Relaxed surfaces of AsCu3S4 (Pmn21)

Miller indices refer to the conventional cell with roughly a = 7.4 Å, b = 6.4 Å, c = 6.1 Å. A slab's termination, or an adsorbate's site, needn't be the most stable one. Unless it was free, the lattice is the bulk crystal's, which may come from another functional.

A (110) slab (6 As, 18 Cu and 24 S atoms), relaxed in r2SCAN:
48
Lattice="6.1267 0 0 0 9.7677 0 0 0 27.7732" pbc="T T F"
S 0.783 9.189 7.009
S 3.877 6.854 7.475
Cu 2.865 8.833 7.648
Cu 5.967 7.398 7.942
S 0.767 2.798 8.221
S 3.917 0.806 8.497
As 0.066 0.755 8.628
Cu 2.858 2.688 8.872
S 0.887 6.179 9.433
As 3.138 6.279 9.479
Cu 0.1 4.108 9.937
S 3.953 4.237 9.953
Cu 3.07 0.045 10.485
S 0.811 0.026 10.65
Cu 0.043 7.642 10.979
S 3.894 7.719 11.028
S 0.85 3.516 11.989
Cu 3.126 3.516 11.975
S 3.878 1.363 12.221
Cu 0.013 1.403 12.273
Cu 3.09 7.005 13.041
S 0.817 7.011 13.078
As 0.061 4.939 13.529
S 3.945 4.966 13.542
S 0.881 0.656 14.231
As 3.124 0.683 14.244
Cu 0.026 8.385 14.732
S 3.88 8.379 14.696
Cu 3.076 4.219 15.5
S 0.815 4.259 15.553
Cu 0.062 2.106 15.798
S 3.913 2.106 15.784
S 0.83 7.671 16.745
Cu 3.107 7.748 16.795
S 3.875 5.596 17.123
Cu 0.007 5.578 17.288
S 0.89 1.385 17.821
Cu 3.163 1.514 17.836
As 0.074 9.111 18.294
S 3.95 9.211 18.341
Cu 5.921 2.934 18.901
As 3.13 4.868 19.145
S 0.854 4.816 19.276
S 3.831 2.824 19.553
Cu 2.904 7.992 19.831
Cu 5.929 6.556 20.125
S 0.814 8.536 20.298
S 3.846 6.201 20.764

A (010) slab (4 As, 12 Cu and 16 S atoms), relaxed in r2SCAN:
32
Lattice="6.1267 0 0 0 7.3729 0 0 0 24.8704" pbc="T T F"
S 3.831 1.872 7.027
S 3.831 5.501 7.027
Cu 5.909 1.82 7.69
Cu 5.909 5.553 7.69
S 0.893 3.686 7.987
As 3.15 3.686 8.109
Cu 3.193 0 8.199
S 0.902 0 8.271
Cu 0.054 3.686 10.134
S 3.902 3.686 10.241
As 0.061 0 10.366
S 3.939 0 10.37
Cu 3.079 1.858 11.331
Cu 3.079 5.515 11.331
S 0.813 1.859 11.386
S 0.813 5.514 11.386
Cu 0.016 1.828 13.539
S 3.876 1.827 13.484
Cu 0.016 5.544 13.539
S 3.876 5.546 13.484
S 0.876 3.686 14.5
As 3.124 3.686 14.504
S 0.839 0 14.629
Cu 3.118 0 14.736
S 3.965 3.686 16.6
Cu 0.129 3.686 16.672
As 0.086 0 16.761
S 3.956 0 16.883
Cu 2.846 1.867 17.181
Cu 2.846 5.506 17.181
S 0.768 1.815 17.844
S 0.768 5.558 17.844

A (120) slab (8 As, 24 Cu and 32 S atoms), relaxed in r2SCAN:
64
Lattice="6.1267 0 0 0 16.0776 0 0 0 26.9135" pbc="T T F"
S 3.858 4.05 7.062
S 0.801 6.467 7.318
Cu 5.932 4.508 7.636
Cu 2.875 5.892 7.848
S 3.84 0.748 8.54
S 0.878 2.836 8.591
As 3.143 2.831 8.773
Cu 5.918 1.032 9.17
S 3.922 7.324 9.16
As 0.076 7.233 9.262
S 0.785 9.303 9.494
S 3.862 13.486 10.007
Cu 2.881 9.022 10.083
Cu 3.174 15.64 10.381
S 0.89 15.669 10.455
Cu 0.042 3.716 10.562
Cu 5.945 13.734 10.647
S 3.889 3.786 10.689
Cu 3.076 5.95 10.792
S 0.812 5.879 10.941
Cu 0.106 10.055 11.516
S 3.965 10.205 11.568
S 0.919 12.173 11.706
As 3.158 12.317 11.74
S 3.941 0.468 12.34
As 0.062 0.462 12.369
Cu 3.084 2.559 12.436
S 0.811 2.574 12.472
S 3.886 6.737 12.831
Cu 0.023 6.734 12.901
S 0.871 8.832 13.251
Cu 3.151 8.889 13.291
Cu 0.088 13.123 13.623
S 3.935 13.18 13.663
Cu 3.086 15.278 14.013
S 0.823 15.274 14.083
S 3.874 3.361 14.441
Cu 0.02 3.375 14.477
As 3.126 5.472 14.545
S 0.878 5.466 14.574
As 0.095 9.694 15.174
S 3.982 9.839 15.207
S 0.901 11.807 15.346
Cu 3.169 11.957 15.398
S 3.875 0.055 15.972
Cu 0.013 16.062 16.121
S 0.826 2.149 16.225
Cu 2.881 8.278 16.267
Cu 3.105 2.218 16.351
S 3.953 6.343 16.459
Cu 0.111 6.372 16.533
Cu 5.944 12.99 16.83
S 0.798 8.526 16.906
S 3.848 12.709 17.42
Cu 2.854 4.902 17.744
As 3.14 14.779 17.651
S 0.859 14.688 17.753
As 0.08 3.103 18.14
S 3.942 3.098 18.322
S 0.776 5.186 18.373
Cu 5.939 0.042 19.066
Cu 2.869 1.427 19.277
S 3.865 15.545 19.595
S 0.795 1.884 19.851
